Relaxed structures: GaSb/GaAs0.4375Sb0.5625 on GaAs0.4375Sb0.5625(001)

Each layer is strained to the substrate's lattice, and an alloy is one quasirandom cell.

Bulk GaSb, strained in its (001) plane (GaSb), relaxed in r2SCAN+rVV10:
{"group": "I-4m2", "cell": {"a": 4.178, "c": 6.283}, "sites": [["Ga", "2a", 0, 0, 0], ["Sb", "2d", 0, 0.5, 0.75]]}

A superlattice of the two layers (9 As, 48 Ga and 39 Sb atoms), relaxed in r2SCAN:
96
Lattice="8.3566 0 0 0 8.3566 0 0 0 36.5619" pbc="T T T"
Ga 0.025 4.089 0.731
Ga 8.353 0.081 0.774
Ga 4.149 4.175 0.805
Ga 4.188 0.006 0.854
Sb 6.284 4.16 2.314
Sb 2.072 0.015 2.366
Sb 6.29 0.017 2.377
Sb 2.068 4.16 2.364
Ga 2.089 2.087 3.943
Ga 6.267 2.104 3.93
Ga 2.068 6.266 3.909
Ga 6.293 6.25 3.892
Sb 4.184 6.262 5.447
Sb 4.182 2.092 5.493
Sb 8.353 2.093 5.496
Sb 8.354 6.262 5.491
Ga 4.181 4.189 7.04
Ga 4.183 8.343 7.035
Ga 0.002 4.178 7.057
Ga 8.355 8.355 7.05
Sb 2.095 4.181 8.609
Sb 6.266 4.18 8.61
Sb 2.094 8.353 8.608
Sb 6.265 8.353 8.61
Ga 2.091 2.092 10.174
Ga 6.268 2.089 10.172
Ga 2.091 6.264 10.175
Ga 6.267 6.266 10.173
Sb 0 2.093 11.744
Sb 4.182 2.095 11.738
Sb 4.182 6.262 11.737
Sb 8.356 6.261 11.735
Ga 4.177 0 13.289
Ga 4.194 4.179 13.312
Ga 8.345 4.184 13.318
Ga 0.008 8.348 13.296
Sb 6.266 8.352 14.845
Sb 2.095 4.186 14.861
Sb 6.265 4.185 14.908
Sb 2.097 8.351 14.858
Ga 2.089 2.091 16.409
Ga 6.269 2.058 16.434
Ga 2.111 6.268 16.434
Ga 6.257 6.302 16.456
Sb 0.012 2.07 17.982
Sb 4.168 2.064 17.982
Sb 0.015 6.301 17.983
Sb 4.173 6.292 18.039
Ga 4.197 4.15 19.531
Ga 8.342 4.187 19.491
Ga 0.083 0.006 19.594
Ga 4.093 0.031 19.63
Sb 2.074 4.167 21.03
As 2.071 0.03 21.051
Sb 6.284 0.02 21.104
Sb 6.289 4.158 21.098
Ga 2.018 2.011 22.539
Ga 2.084 6.367 22.454
Ga 6.266 6.268 22.63
Ga 6.373 2.086 22.705
As 0.075 2.07 24.066
Sb 4.136 2.076 24.101
Sb 0.059 6.276 24.092
Sb 4.112 6.283 24.1
Ga 0.111 4.062 25.532
Ga 0.096 0.106 25.55
Ga 4.047 4.176 25.649
Ga 4.064 0.004 25.672
Sb 6.295 0.03 27.047
Sb 6.292 4.146 27.047
As 2.042 0.03 27.058
As 2.042 4.145 27.06
Ga 1.99 6.267 28.382
Ga 2.072 2.086 28.469
Ga 6.266 2.074 28.643
Ga 6.386 6.279 28.555
As 0.044 2.079 29.911
As 4.12 2.064 29.907
As 0.062 6.287 29.915
Sb 4.137 6.274 29.923
Ga 0.036 4.178 31.23
Ga 0.097 0.014 31.309
Ga 4.145 4.05 31.332
Ga 4.055 0.108 31.406
As 2.043 0.049 32.837
Sb 6.288 0.04 32.808
Sb 6.302 4.135 32.802
Sb 2.054 4.15 32.863
Ga 2.085 6.382 34.241
Ga 6.261 6.266 34.296
Ga 1.977 1.997 34.368
Ga 6.395 2.085 34.429
Sb 4.171 2.067 35.836
Sb 0.01 6.285 35.827
Sb 4.159 6.293 35.834
As 0.022 2.063 35.878
